Relaxed surfaces of Zn3Ni2Ge (Fd-3m)

Miller indices refer to the conventional cell with roughly a = 10.8 Å. A slab's termination, or an adsorbate's site, needn't be the most stable one. Unless it was free, the lattice is the bulk crystal's, which may come from another functional.

A (100) slab (8 Ge, 16 Ni and 24 Zn atoms), relaxed in r2SCAN with the first 19 atoms held:
48
Lattice="7.6054 0 0 0 7.6054 0 0 0 24.0258" pbc="T T F"
Ni 1.901 2.456 9.922
Ni 1.901 5.15 9.922
Ge 0 3.803 10.314
Ge 3.803 3.803 10.314
Ni 5.704 2.456 10.706
Ni 5.704 5.15 10.706
Zn 5.704 0 10.948
Zn 0.502 1.399 11.658
Zn 3.301 1.399 11.658
Zn 0.502 6.206 11.658
Zn 3.301 6.206 11.658
Zn 1.901 3.803 12.368
Ni 4.357 3.803 12.61
Ni 7.051 3.803 12.61
Ge 5.704 1.901 13.002
Ge 5.704 5.704 13.002
Ni 4.357 0 13.394
Ni 7.051 0 13.394
Zn 1.901 0 13.637
Ge 1.901 1.94 7.409
Ge 1.901 5.666 7.409
Ni 0.63 0 7.48
Ni 3.173 0 7.48
Zn 5.704 0 7.46
Ni 0.617 3.803 8.049
Ni 3.186 3.803 8.049
Zn 5.704 3.803 8.078
Zn 4.264 1.597 8.882
Zn 7.144 1.597 8.882
Zn 4.264 6.008 8.882
Zn 7.144 6.008 8.882
Zn 1.901 0 9.708
Zn 0.555 2.309 14.208
Zn 3.248 2.309 14.208
Zn 0.555 5.297 14.208
Zn 3.248 5.297 14.208
Zn 5.704 3.803 14.976
Ni 5.704 1.297 15.297
Ni 5.704 6.309 15.297
Ge 3.821 0 15.926
Ge 7.587 0 15.926
Ni 1.901 1.333 16.035
Ni 1.901 6.272 16.035
Zn 1.901 3.803 16.548
Zn 4.095 2.525 16.699
Zn 7.313 2.525 16.699
Zn 4.095 5.081 16.699
Zn 7.313 5.081 16.699

A (100) slab (8 Ge, 16 Ni and 24 Zn atoms), relaxed in r2SCAN with the first 24 atoms held:
48
Lattice="7.6054 0 0 0 7.6054 0 0 0 24.0258" pbc="T T F"
Ni 0.63 0 6.23
Ni 3.173 0 6.23
Zn 5.704 0 6.21
Ge 1.901 1.94 6.159
Ge 1.901 5.666 6.159
Ni 0.617 3.803 6.799
Ni 3.186 3.803 6.799
Zn 5.704 3.803 6.828
Zn 4.264 1.597 7.632
Zn 7.144 1.597 7.632
Zn 4.264 6.008 7.632
Zn 7.144 6.008 7.632
Zn 1.901 0 8.458
Ni 1.901 2.456 8.672
Ni 1.901 5.15 8.672
Ge 0 3.803 9.064
Ge 3.803 3.803 9.064
Ni 5.704 2.456 9.456
Ni 5.704 5.15 9.456
Zn 5.704 0 9.698
Zn 0.502 1.399 10.408
Zn 3.301 1.399 10.408
Zn 0.502 6.206 10.408
Zn 3.301 6.206 10.408
Zn 1.901 3.803 11.077
Ni 4.384 3.803 11.354
Ni 7.024 3.803 11.354
Ge 5.704 1.874 11.774
Ge 5.704 5.731 11.774
Ni 4.325 0 12.218
Ni 7.083 0 12.218
Zn 1.901 0 12.487
Zn 0.557 2.328 12.964
Zn 3.245 2.328 12.964
Zn 0.557 5.278 12.964
Zn 3.245 5.278 12.964
Zn 5.704 3.803 13.732
Ni 5.704 1.296 14.076
Ni 5.704 6.309 14.076
Ge 3.825 0 14.725
Ge 7.583 0 14.725
Ni 1.901 1.338 14.801
Ni 1.901 6.267 14.801
Zn 1.901 3.803 15.311
Zn 4.094 2.527 15.465
Zn 7.314 2.527 15.465
Zn 4.094 5.079 15.465
Zn 7.314 5.079 15.465

A (100) slab with H added as an adsorbate (8 Ge, 1 H, 16 Ni and 24 Zn atoms), relaxed in r2SCAN with the first 24 atoms held:
49
Lattice="7.6054 0 0 0 7.6054 0 0 0 24.0258" pbc="T T F"
Zn 4.095 2.525 6.076
Zn 7.313 2.525 6.076
Zn 4.095 5.081 6.076
Zn 7.313 5.081 6.076
Zn 1.901 3.803 6.227
Ni 1.901 1.333 6.74
Ni 1.901 6.272 6.74
Ge 3.821 0 6.849
Ge 7.587 0 6.849
Ni 5.704 1.297 7.479
Ni 5.704 6.309 7.479
Zn 5.704 3.803 7.8
Zn 0.555 2.309 8.567
Zn 3.248 2.309 8.567
Zn 0.555 5.297 8.567
Zn 3.248 5.297 8.567
Zn 1.901 0 9.139
Ni 4.357 0 9.381
Ni 7.051 0 9.381
Ge 5.704 1.901 9.773
Ge 5.704 5.704 9.773
Ni 4.357 3.803 10.165
Ni 7.051 3.803 10.165
Zn 1.901 3.803 10.408
Zn 3.304 1.381 11.148
Zn 3.304 6.224 11.148
Zn 0.481 1.383 11.177
Zn 0.481 6.222 11.177
Zn 5.743 0 11.911
Ni 5.704 2.451 12.071
Ni 5.704 5.154 12.071
Ge 0.019 3.803 12.47
Ge 3.803 3.803 12.47
Ni 1.919 2.45 12.89
Ni 1.919 5.156 12.89
Zn 1.825 0 13.094
Zn 4.204 1.507 13.79
Zn 4.204 6.098 13.79
Zn 7.14 1.6 13.922
Zn 7.14 6.006 13.922
Zn 5.757 3.803 14.625
Ni 0.637 3.803 14.739
Ni 3.223 3.803 14.789
Ni 3.14 0 15.294
Zn 5.664 0 15.32
Ni 0.588 0 15.352
Ge 1.886 1.936 15.39
Ge 1.886 5.669 15.39
H 4.442 3.803 15.758

A (100) slab with H added as an adsorbate (8 Ge, 1 H, 16 Ni and 24 Zn atoms), relaxed in r2SCAN with the first 24 atoms held:
49
Lattice="7.6054 0 0 0 7.6054 0 0 0 24.0258" pbc="T T F"
Ni 0.63 0 6.23
Ni 3.173 0 6.23
Zn 5.704 0 6.21
Ge 1.901 1.94 6.159
Ge 1.901 5.666 6.159
Ni 0.617 3.803 6.799
Ni 3.186 3.803 6.799
Zn 5.704 3.803 6.828
Zn 4.264 1.597 7.632
Zn 7.144 1.597 7.632
Zn 4.264 6.008 7.632
Zn 7.144 6.008 7.632
Zn 1.901 0 8.458
Ni 1.901 2.456 8.672
Ni 1.901 5.15 8.672
Ge 0 3.803 9.064
Ge 3.803 3.803 9.064
Ni 5.704 2.456 9.456
Ni 5.704 5.15 9.456
Zn 5.704 0 9.698
Zn 0.502 1.399 10.408
Zn 3.301 1.399 10.408
Zn 0.502 6.206 10.408
Zn 3.301 6.206 10.408
Zn 1.896 3.803 11.08
Ni 4.389 3.803 11.346
Ni 7.023 3.803 11.33
Ge 5.713 1.865 11.771
Ge 5.713 5.741 11.771
Ni 4.325 0 12.23
Ni 7.099 0 12.253
Zn 1.895 0 12.484
Zn 3.254 2.303 12.927
Zn 3.254 5.302 12.927
Zn 0.499 2.364 13.018
Zn 0.499 5.241 13.018
Zn 5.694 3.803 13.683
Ni 5.72 1.299 14.093
Ni 5.72 6.307 14.093
Ge 3.83 0 14.739
Ge 7.583 0 14.768
Ni 1.891 1.336 14.778
Ni 1.891 6.269 14.778
Zn 1.967 3.803 14.961
Zn 4.11 2.527 15.438
Zn 4.11 5.079 15.438
Zn 7.275 2.495 15.545
Zn 7.275 5.11 15.545
H 7.133 3.803 16.645

A (100) slab with H added as an adsorbate (8 Ge, 1 H, 16 Ni and 24 Zn atoms), relaxed in r2SCAN with the first 24 atoms held:
49
Lattice="7.6054 0 0 0 7.6054 0 0 0 24.0258" pbc="T T F"
Ni 0.63 0 6.23
Ni 3.173 0 6.23
Zn 5.704 0 6.21
Ge 1.901 1.94 6.159
Ge 1.901 5.666 6.159
Ni 0.617 3.803 6.799
Ni 3.186 3.803 6.799
Zn 5.704 3.803 6.828
Zn 4.264 1.597 7.632
Zn 7.144 1.597 7.632
Zn 4.264 6.008 7.632
Zn 7.144 6.008 7.632
Zn 1.901 0 8.458
Ni 1.901 2.456 8.672
Ni 1.901 5.15 8.672
Ge 0 3.803 9.064
Ge 3.803 3.803 9.064
Ni 5.704 2.456 9.456
Ni 5.704 5.15 9.456
Zn 5.704 0 9.698
Zn 0.502 1.399 10.408
Zn 3.301 1.399 10.408
Zn 0.502 6.206 10.408
Zn 3.301 6.206 10.408
Zn 1.897 3.79 11.08
Ni 4.366 3.796 11.369
Ni 7.019 3.807 11.354
Ge 5.696 1.88 11.769
Ge 5.691 5.73 11.762
Ni 4.323 0.012 12.214
Ni 7.066 7.601 12.186
Zn 1.891 0.025 12.501
Zn 0.564 5.274 12.947
Zn 0.542 2.333 12.985
Zn 3.213 2.323 13
Zn 3.249 5.304 12.955
Zn 5.718 3.807 13.723
Ni 5.711 1.298 14.072
Ni 5.66 6.316 14.054
Ge 7.574 7.569 14.645
Ge 3.794 0.031 14.713
Ni 1.896 6.263 14.793
Ni 1.852 1.38 14.951
Zn 1.916 3.837 15.28
Zn 7.271 5.086 15.444
Zn 4.142 2.542 15.476
Zn 7.256 2.537 15.496
Zn 4.107 5.091 15.465
H 1.272 2.031 16.25

A (100) slab with CO added as an adsorbate (1 C, 8 Ge, 16 Ni, 1 O and 24 Zn atoms), relaxed in r2SCAN with the first 24 atoms held:
50
Lattice="7.6054 0 0 0 7.6054 0 0 0 24.0258" pbc="T T F"
Zn 4.095 2.525 6.076
Zn 7.313 2.525 6.076
Zn 4.095 5.081 6.076
Zn 7.313 5.081 6.076
Zn 1.901 3.803 6.227
Ni 1.901 1.333 6.74
Ni 1.901 6.272 6.74
Ge 3.821 0 6.849
Ge 7.587 0 6.849
Ni 5.704 1.297 7.479
Ni 5.704 6.309 7.479
Zn 5.704 3.803 7.8
Zn 0.555 2.309 8.567
Zn 3.248 2.309 8.567
Zn 0.555 5.297 8.567
Zn 3.248 5.297 8.567
Zn 1.901 0 9.139
Ni 4.357 0 9.381
Ni 7.051 0 9.381
Ge 5.704 1.901 9.773
Ge 5.704 5.704 9.773
Ni 4.357 3.803 10.165
Ni 7.051 3.803 10.165
Zn 1.901 3.803 10.408
Zn 0.484 1.368 11.176
Zn 3.317 1.366 11.171
Zn 0.483 6.237 11.176
Zn 3.316 6.24 11.171
Zn 5.679 0 11.993
Ni 5.706 2.434 12.045
Ni 5.705 5.172 12.045
Ge 3.817 3.803 12.478
Ge 7.585 3.803 12.496
Ni 1.894 2.464 12.847
Ni 1.894 5.141 12.847
Zn 1.968 0 13.147
Zn 4.234 1.558 13.885
Zn 7.153 1.607 13.912
Zn 4.234 6.048 13.887
Zn 7.153 5.998 13.911
Ni 3.196 3.801 14.727
Zn 5.697 3.802 14.733
Ni 0.615 3.805 14.763
Zn 5.752 0 15.314
Ge 1.924 1.938 15.325
Ge 1.93 5.668 15.326
Ni 0.66 7.604 15.312
Ni 3.29 0.003 15.605
C 3.82 0.009 17.286
O 4.102 0.014 18.396
